Relaxed structures: I4/mmm Na2HgO2(110) on F-43m ZnSe(110)

3 cells of Na2HgO2(110) on 4 of ZnSe(110), with [1-1-1] along [1-1-2]; the film is strained by −2.1% and −2.7% in the plane and +1.7% along its normal. The learned potential PET-MAD placed the film on the substrate, for up to three pairs of terminations. DFT then relaxed up to 6 Å on each side of the interface, with the rest of the substrate held and the rest of the film rigid, and the same atoms of each slab alone.

The interface (24 Hg, 48 Na, 48 O, 40 Se and 40 Zn atoms), relaxed in r2SCAN+rVV10:
200
Lattice="3.9914 5.6447 0 -11.9743 5.6447 0 0 0 51.2" pbc="T T F"
Se -7.986 4.356 6.628
Se -3.995 4.356 6.628
Se -0.003 4.356 6.628
Se -7.986 10.001 6.628
Zn -5.992 3.236 7.261
Zn -2 3.236 7.261
Zn 1.991 3.236 7.261
Zn -5.992 8.88 7.261
Zn -7.982 5.633 8.697
Zn -3.991 5.633 8.697
Zn 0.001 5.633 8.697
Zn -7.982 11.277 8.697
Se -1.996 1.408 8.798
Se -9.979 7.052 8.798
Se -5.988 7.052 8.798
Se -1.996 7.052 8.798
Zn -5.986 2.833 10.797
Zn -1.994 2.833 10.797
Zn 1.997 2.833 10.797
Se -7.982 4.252 10.753
Se -3.991 4.252 10.753
Se 0.001 4.252 10.753
Zn -5.986 8.478 10.797
Se -7.982 9.897 10.753
Zn 0 0 12.767
Se -1.996 1.411 12.767
Zn -7.983 5.645 12.767
Zn -3.991 5.645 12.767
Zn 0 5.645 12.767
Se -9.979 7.056 12.767
Se -5.987 7.056 12.767
Se -1.996 7.056 12.767
Zn -5.987 2.822 14.762
Zn -1.996 2.822 14.762
Zn 1.996 2.822 14.762
Se -7.983 4.234 14.762
Se -3.991 4.234 14.762
Se 0 4.233 14.762
Zn -5.987 8.467 14.762
Se -7.983 9.878 14.762
Zn 0 0 16.758
Se -1.996 1.411 16.758
Zn -7.983 5.645 16.758
Zn -3.991 5.645 16.758
Zn 0 5.645 16.758
Se -9.979 7.056 16.758
Se -5.987 7.056 16.758
Se -1.996 7.056 16.758
Zn -5.987 2.822 18.754
Zn -1.996 2.822 18.754
Zn 1.996 2.822 18.754
Se -7.983 4.234 18.754
Se -3.991 4.234 18.754
Se 0 4.233 18.754
Zn -5.987 8.467 18.754
Se -7.983 9.878 18.754
Zn -0.013 0.035 20.687
Se -2.01 1.432 20.749
Zn -0.013 5.661 20.745
Se -9.951 7.024 20.723
Se -5.957 7.069 20.743
Se -2.009 7.058 20.745
Zn -7.929 5.621 20.783
Zn -3.989 5.616 20.787
Se -7.973 9.828 22.627
Zn 1.963 2.825 22.677
Zn -2.033 2.851 22.748
Se -0.002 4.226 22.722
Zn -5.882 8.524 22.702
Se -7.895 4.293 22.843
Se -4.018 4.253 22.834
Zn -1.961 8.394 22.789
Zn -0.024 0.37 24.091
Zn -7.946 5.925 24.726
Se -1.856 6.948 24.739
Se -10.046 7.172 24.738
Se -1.964 1.506 24.775
Zn 0.205 5.507 24.779
Zn -4.054 5.784 24.772
Se -5.942 7.324 24.757
Na -6.255 3.913 26.483
O 0.695 4.643 26.51
O -7.987 5.357 26.621
O -4.35 5.25 26.697
Hg -5.802 10.237 27.034
Hg -0.657 3.304 27.156
Na -9.495 8.435 27.176
Na 2.868 5.643 27.373
Hg -3.079 6.62 27.459
Na -6.653 7.132 27.464
O -7.576 9.517 27.526
Na 0.035 6.453 27.73
Na -3.737 3.442 27.813
O -1.92 2.051 28.014
O -1.711 7.937 27.996
O -9.72 7.908 29.526
Hg 0.681 1.081 29.781
O -6.202 7.366 29.752
Na -7.777 9.163 29.82
Hg -4.646 8.595 29.894
Hg -1.917 4.873 30.032
O -0.265 5.954 30.016
O -3.564 3.787 30.107
Na 1.297 4.305 30.138
Na -5.231 5.336 30.077
O 3.132 5.546 30.084
Na -8.128 6.215 30.079
Na -2.43 1.668 30.156
O -7.152 4.183 30.203
Na -1.465 8.117 30.165
O -2.184 1.764 32.47
Hg -0.629 2.982 32.472
Na -3.814 3.481 32.47
O 0.93 4.195 32.468
Na -6.756 4.36 32.469
Hg -9.942 4.864 32.472
Na 2.839 5.363 32.47
O -4.846 5.528 32.47
O -8.383 6.077 32.468
Na -0.103 6.241 32.469
Hg -3.289 6.745 32.472
Na -6.474 7.244 32.47
O -1.731 7.959 32.468
Na -9.416 8.123 32.469
O -7.506 9.291 32.47
Hg 0.702 1.1 34.879
Na -2.483 1.6 34.877
O -3.515 3.646 34.877
O -7.052 4.195 34.875
Na 1.227 4.36 34.877
Hg -1.959 4.864 34.879
Na -5.144 5.363 34.877
O 3.137 5.528 34.877
O -0.4 6.077 34.875
Na -8.086 6.241 34.877
O -6.176 7.409 34.877
O -9.713 7.959 34.875
Na -1.434 8.123 34.877
Hg -4.62 8.627 34.879
Na -7.805 9.126 34.877
O -2.184 1.764 37.285
Hg -0.629 2.982 37.287
Na -3.814 3.481 37.285
O 0.93 4.195 37.283
Na -6.756 4.36 37.284
Hg -9.942 4.864 37.287
Na 2.839 5.363 37.285
O -4.846 5.528 37.285
O -8.383 6.077 37.283
Na -0.103 6.241 37.284
Hg -3.289 6.745 37.287
Na -6.474 7.244 37.285
O -1.731 7.959 37.283
Na -9.416 8.123 37.284
O -7.506 9.291 37.285
Hg 0.702 1.1 39.694
Na -2.483 1.6 39.692
O -3.515 3.646 39.692
O -7.052 4.195 39.69
Na 1.227 4.36 39.692
Hg -1.959 4.864 39.694
Na -5.144 5.363 39.692
O 3.137 5.528 39.692
O -0.4 6.077 39.69
Na -8.086 6.241 39.692
O -6.176 7.409 39.692
O -9.713 7.959 39.69
Na -1.434 8.123 39.692
Hg -4.62 8.627 39.694
Na -7.805 9.126 39.692
O -2.219 1.815 42.096
Hg -0.628 2.977 42.107
Na -3.821 3.512 42.1
O 0.962 4.142 42.097
Na -6.751 4.326 42.098
Hg -9.941 4.858 42.107
Na 2.831 5.394 42.1
O -4.88 5.578 42.096
O -8.352 6.024 42.097
Na -0.099 6.207 42.098
Hg -3.289 6.74 42.107
Na -6.482 7.275 42.1
O -1.699 7.905 42.097
Na -9.412 8.089 42.098
O -7.541 9.341 42.096
Na -2.533 1.621 44.476
O -3.554 3.715 44.544
O -7.02 4.118 44.543
Na 1.271 4.334 44.478
Na -5.194 5.384 44.476
O 3.098 5.597 44.544
O -0.368 6 44.543
Na -8.042 6.215 44.478
O -6.215 7.478 44.544
O -9.681 7.881 44.543
Na -1.39 8.097 44.478
Na -7.855 9.147 44.476
Hg 0.701 1.094 44.618
Hg -1.96 4.857 44.618
Hg -4.621 8.621 44.618

The strained slab of I4/mmm Na2HgO2(110) alone (24 Hg, 48 Na and 48 O atoms), relaxed in r2SCAN+rVV10:
120
Lattice="3.9914 5.6447 0 -11.9743 5.6447 0 0 0 30.24" pbc="T T F"
Hg -0.58 2.999 6.615
Hg -9.894 4.881 6.615
Hg -3.241 6.762 6.615
O -2.171 1.857 6.662
Na -3.811 3.525 6.717
O 1.01 4.142 6.662
Na -6.663 4.356 6.716
Na 2.842 5.407 6.716
O -4.832 5.62 6.662
O -8.303 6.024 6.662
Na -0.011 6.237 6.716
Na -6.471 7.288 6.717
O -1.651 7.905 6.662
Na -9.324 8.119 6.716
O -7.493 9.383 6.661
Hg 0.751 1.119 9.095
Na -2.438 1.655 9.101
O -3.496 3.72 9.096
O -6.976 4.163 9.096
Na 1.279 4.346 9.1
Hg -1.91 4.882 9.095
Na -5.099 5.418 9.1
O 3.156 5.601 9.096
O -0.324 6.044 9.096
Na -8.034 6.227 9.101
O -6.157 7.483 9.096
O -9.637 7.926 9.096
Na -1.382 8.109 9.1
Hg -4.571 8.645 9.095
Na -7.76 9.181 9.099
O -2.136 1.786 11.51
Hg -0.58 3.003 11.512
Na -3.765 3.502 11.51
O 0.979 4.217 11.508
Na -6.707 4.381 11.51
Hg -9.893 4.885 11.512
Na 2.887 5.384 11.51
O -4.797 5.549 11.51
O -8.335 6.098 11.508
Na -0.055 6.263 11.51
Hg -3.241 6.766 11.512
Na -6.426 7.266 11.51
O -1.682 7.98 11.508
Na -9.368 8.144 11.51
O -7.458 9.312 11.51
Hg 0.75 1.122 13.919
Na -2.435 1.621 13.917
O -3.467 3.667 13.918
O -7.004 4.217 13.916
Na 1.276 4.381 13.917
Hg -1.911 4.885 13.919
Na -5.096 5.384 13.917
O 3.186 5.549 13.918
O -0.352 6.098 13.916
Na -8.038 6.263 13.917
O -6.128 7.43 13.918
O -9.665 7.98 13.916
Na -1.385 8.144 13.917
Hg -4.572 8.648 13.919
Na -7.757 9.147 13.917
O -2.136 1.786 16.325
Hg -0.58 3.003 16.327
Na -3.765 3.502 16.325
O 0.979 4.217 16.323
Na -6.707 4.381 16.324
Hg -9.893 4.885 16.327
Na 2.887 5.384 16.325
O -4.797 5.549 16.325
O -8.335 6.098 16.323
Na -0.055 6.263 16.324
Hg -3.241 6.766 16.327
Na -6.426 7.266 16.325
O -1.682 7.98 16.323
Na -9.368 8.144 16.324
O -7.458 9.312 16.325
Hg 0.75 1.122 18.734
Na -2.435 1.621 18.732
O -3.467 3.667 18.733
O -7.004 4.217 18.73
Na 1.276 4.381 18.732
Hg -1.911 4.885 18.734
Na -5.096 5.384 18.732
O 3.186 5.549 18.733
O -0.352 6.098 18.73
Na -8.038 6.263 18.732
O -6.128 7.43 18.733
O -9.665 7.98 18.73
Na -1.385 8.144 18.732
Hg -4.572 8.648 18.734
Na -7.757 9.147 18.732
O -2.171 1.836 21.137
Hg -0.58 2.998 21.147
Na -3.773 3.533 21.14
O 1.01 4.163 21.137
Na -6.703 4.347 21.138
Hg -9.893 4.879 21.147
Na 2.88 5.415 21.14
O -4.832 5.599 21.137
O -8.303 6.045 21.137
Na -0.05 6.228 21.138
Hg -3.241 6.761 21.147
Na -6.434 7.297 21.14
O -1.651 7.926 21.137
Na -9.364 8.11 21.138
O -7.493 9.362 21.137
Na -2.485 1.642 23.517
Na 1.32 4.355 23.518
Na -5.146 5.405 23.517
Na -7.994 6.237 23.518
Na -1.341 8.118 23.518
Na -7.807 9.168 23.517
O -3.506 3.737 23.585
O -6.972 4.139 23.583
O 3.146 5.618 23.585
O -0.32 6.021 23.583
O -6.167 7.5 23.585
O -9.633 7.902 23.583
Hg 0.749 1.116 23.659
Hg -1.912 4.879 23.659
Hg -4.573 8.642 23.659
